Relaxed surfaces of MgCrO4 (Cmcm)

Miller indices refer to the conventional cell with roughly a = 5.5 Å, b = 8.4 Å, c = 6.3 Å. A slab's termination, or an adsorbate's site, needn't be the most stable one. Unless it was free, the lattice is the bulk crystal's, which may come from another functional.

A (011) slab with H2O added as an adsorbate (6 Cr, 2 H, 6 Mg and 25 O atoms), relaxed in r2SCAN+U with the first 8 atoms held:
39
Lattice="5.4854 0 0 0 10.4589 0 0 0 21.6124" pbc="T T F"
O 5.481 4.759 5.784
O 5.479 10.28 5.909
O 1.323 2.213 5.992
O 4.149 2.214 5.994
Cr 5.479 1.393 6.467
Mg 2.735 3.182 7.031
Mg 5.481 8.747 7.103
Cr 5.48 5.168 7.292
O 0.046 6.818 7.36
O 1.395 4.464 7.926
O 4.062 4.562 7.982
O 0.017 1.33 8.093
O 2.783 1.869 8.52
O 1.409 9.29 8.58
O 4.168 9.315 8.588
O 2.835 7.03 8.691
Cr 2.796 8.562 9.184
Mg 2.564 5.175 9.375
Mg 0.097 0.131 9.701
Cr 2.855 2.031 10.111
O 0.907 5.67 10.439
O 2.96 3.602 10.552
O 4.135 1.212 10.676
O 1.431 1.383 10.75
O 2.797 8.608 10.792
O 0.061 9.353 11.313
Cr 0.35 5.606 11.973
O 4.326 6.266 12.038
Mg 0.955 2.185 12.512
O 0.342 4.027 12.491
Mg 2.946 7.738 12.658
O 1.401 6.466 12.88
Cr 0.111 9.595 12.915
O 5.305 0.748 13.244
H 3.506 1.418 13.367
O 1.625 9.209 13.434
O 2.547 1.441 13.546
O 4.44 8.681 13.614
H 2.334 0.505 13.737

A (011) slab (6 Cr, 6 Mg and 24 O atoms), relaxed in r2SCAN+U with the first 8 atoms held:
36
Lattice="5.4854 0 0 0 10.4589 0 0 0 21.6124" pbc="T T F"
O 5.481 4.759 5.784
O 5.479 10.28 5.909
O 1.323 2.213 5.992
O 4.149 2.214 5.994
Cr 5.479 1.393 6.467
Mg 2.735 3.182 7.031
Mg 5.481 8.747 7.103
Cr 5.48 5.168 7.292
O 0.04 6.818 7.35
O 1.41 4.466 7.897
O 4.067 4.555 7.989
O 0.014 1.34 8.097
O 1.393 9.315 8.539
O 2.774 1.894 8.576
O 2.835 7.064 8.598
O 4.155 9.357 8.562
Cr 2.782 8.582 9.135
Mg 2.568 5.244 9.335
Mg 0.057 0.09 9.67
Cr 2.806 2.089 10.161
O 0.818 5.7 10.246
O 2.854 3.658 10.54
O 4.183 1.353 10.75
O 2.768 8.602 10.734
O 1.419 1.388 10.777
O 0.067 9.386 11.279
Cr 0.22 5.588 11.763
O 4.201 6.271 11.794
Mg 0.04 2.075 12.077
O 0.11 3.992 12.205
Mg 2.897 7.668 12.615
O 1.286 6.355 12.72
Cr 0.131 9.501 12.913
O 5.429 0.632 13.345
O 1.588 8.976 13.414
O 4.42 8.578 13.535

A (011) slab with NH3 added as an adsorbate (6 Cr, 3 H, 6 Mg, 1 N and 24 O atoms), relaxed in r2SCAN+U with the first 8 atoms held:
40
Lattice="5.4854 0 0 0 10.4589 0 0 0 21.6124" pbc="T T F"
O 5.481 4.759 5.784
O 5.479 10.28 5.909
O 1.323 2.213 5.992
O 4.149 2.214 5.994
Cr 5.479 1.393 6.467
Mg 2.735 3.182 7.031
Mg 5.481 8.747 7.103
Cr 5.48 5.168 7.292
O 5.483 6.816 7.367
O 1.398 4.532 8.002
O 4.075 4.539 8.002
O 0.004 1.359 8.096
O 1.369 9.353 8.404
O 4.113 9.352 8.418
O 2.775 1.806 8.534
O 2.737 7.051 8.544
Cr 2.738 8.594 8.991
Mg 2.719 5.233 9.508
Mg 0.011 0.026 9.577
Cr 2.774 1.905 10.128
O 2.721 3.452 10.571
O 2.721 8.711 10.584
O 1.42 1.11 10.716
O 4.159 1.187 10.733
O 1.36 5.972 10.997
O 4.034 5.969 11.019
O 5.453 9.046 10.972
O 5.441 3.677 11.308
Cr 5.445 5.269 11.636
Mg 2.686 7.285 12.001
Mg 0.108 1.774 12.077
Cr 5.432 8.993 12.599
O 1.285 8.191 13.097
O 4.116 8.15 13.081
O 5.395 0.092 13.161
O 5.466 5.428 13.213
H 1.92 2.713 13.831
N 0.907 2.678 13.851
H 0.592 3.639 13.986
H 0.657 2.124 14.662

A (011) slab with NH3 added as an adsorbate (6 Cr, 3 H, 6 Mg, 1 N and 24 O atoms), relaxed in r2SCAN+U with the first 8 atoms held:
40
Lattice="5.4854 0 0 0 10.4589 0 0 0 21.6124" pbc="T T F"
O 5.481 4.759 5.784
O 5.479 10.28 5.909
O 1.323 2.213 5.992
O 4.149 2.214 5.994
Cr 5.479 1.393 6.467
Mg 2.735 3.182 7.031
Mg 5.481 8.747 7.103
Cr 5.48 5.168 7.292
O 5.483 6.816 7.367
O 1.398 4.531 8.002
O 4.075 4.539 8.002
O 0.004 1.357 8.096
O 1.368 9.348 8.406
O 4.112 9.348 8.422
O 2.775 1.803 8.532
O 2.737 7.047 8.549
Cr 2.737 8.59 8.994
Mg 2.717 5.23 9.513
Mg 0.013 0.023 9.578
Cr 2.775 1.902 10.126
O 2.719 3.448 10.57
O 2.719 8.705 10.588
O 1.423 1.103 10.715
O 4.162 1.187 10.731
O 1.356 5.966 11.004
O 4.03 5.962 11.032
O 5.447 9.048 10.976
O 5.435 3.67 11.316
Cr 5.442 5.262 11.647
Mg 2.678 7.281 12.008
Mg 0.118 1.773 12.077
Cr 5.425 8.995 12.603
O 4.112 8.147 13.085
O 1.281 8.197 13.101
O 5.382 0.095 13.165
O 5.469 5.419 13.222
H 2.028 2.753 13.703
N 1.024 2.664 13.816
H 0.681 3.603 14.016
H 0.877 2.077 14.63

A (011) slab (6 Cr, 6 Mg and 24 O atoms), relaxed in r2SCAN+U with the first 8 atoms held:
36
Lattice="5.4854 0 0 0 10.4589 0 0 0 21.6124" pbc="T T F"
O 5.481 4.759 5.784
O 5.479 10.28 5.909
O 1.323 2.213 5.992
O 4.149 2.214 5.994
Cr 5.479 1.393 6.467
Mg 2.735 3.182 7.031
Mg 5.481 8.747 7.103
Cr 5.48 5.168 7.292
O 5.48 6.816 7.365
O 1.396 4.536 8.008
O 4.077 4.536 8.007
O 5.48 1.355 8.095
O 1.365 9.326 8.425
O 4.107 9.326 8.424
O 2.736 1.787 8.506
O 2.735 7.025 8.568
Cr 2.737 8.567 9.013
Mg 5.479 0.002 9.554
Mg 2.736 5.23 9.552
Cr 2.736 1.893 10.098
O 2.736 3.436 10.539
O 2.737 8.671 10.606
O 1.365 1.134 10.688
O 4.108 1.136 10.688
O 5.478 9.107 11.013
O 1.394 5.924 11.098
O 4.075 5.923 11.096
O 5.479 3.64 11.728
Cr 5.477 5.288 11.809
Mg 5.479 1.713 12.013
Mg 2.735 7.275 12.079
Cr 5.478 9.067 12.641
O 1.322 8.245 13.114
O 4.147 8.246 13.114
O 5.478 0.178 13.202
O 5.476 5.689 13.319
